Relaxed structures: P4/nmm LaOBr(001) on P4/nmm PbBrF(001)

1 cell of LaOBr(001) on 1 of PbBrF(001), with [010] along [100]; the film is strained by +0.8% and +0.8% in the plane and −0.8% along its normal. The learned potential PET-MAD placed the film on the substrate, for up to three pairs of terminations. DFT then relaxed up to 6 Å on each side of the interface, with the rest of the substrate held and the rest of the film rigid, and the same atoms of each slab alone.

The interface (12 Br, 6 F, 6 La, 6 O and 6 Pb atoms), relaxed in r2SCAN+rVV10:
36
Lattice="4.1742 0 0 0 4.1742 0 0 0 56" pbc="T T F"
Br 2.091 0.005 6.609
Pb 4.17 2.081 7.885
F 0.002 0.003 9.349
F 2.092 2.089 9.347
Pb 2.087 0.002 10.806
Br 0 2.087 12.017
Br 2.087 0 14.278
Pb 0 2.087 15.47
F 0 0 16.922
F 2.087 2.087 16.922
Pb 2.087 0 18.375
Br 0 2.087 19.567
Br 2.087 0 21.827
Pb 4.171 2.086 23.026
F 2.086 2.086 24.477
F 4.172 4.173 24.476
Pb 2.085 4.173 25.924
Br 4.172 2.084 27.139
Br 2.085 4.17 29.293
La 4.171 2.082 30.767
O 4.171 4.169 31.95
O 2.084 2.082 31.95
La 2.084 4.169 33.13
Br 4.171 2.081 34.612
Br 2.084 4.168 36.613
La 4.172 2.08 38.101
O 2.084 2.082 39.282
O 4.171 4.167 39.283
La 2.084 4.169 40.464
Br 4.171 2.081 41.952
Br 2.084 4.168 43.953
La 4.171 2.081 45.433
O 2.09 2.082 46.619
O 0.001 4.169 46.62
La 2.085 4.168 47.801
Br 4.17 2.083 49.38

The strained slab of P4/nmm LaOBr(001) alone (6 Br, 6 La and 6 O atoms), relaxed in r2SCAN+rVV10:
18
Lattice="4.1742 0 0 0 4.1742 0 0 0 33.6" pbc="T T F"
Br 2.082 4.167 6.713
La 4.17 2.08 8.289
O 2.083 2.079 9.466
O 4.17 4.167 9.466
La 2.082 4.168 10.646
Br 4.168 2.079 12.131
Br 2.082 4.166 14.132
La 4.169 2.078 15.62
O 2.082 2.08 16.801
O 4.168 4.165 16.802
La 2.081 4.167 17.984
Br 4.168 2.079 19.471
Br 2.082 4.166 21.472
La 4.169 2.079 22.952
O 2.087 2.08 24.139
O 4.173 4.167 24.139
La 2.082 4.167 25.32
Br 4.167 2.081 26.899
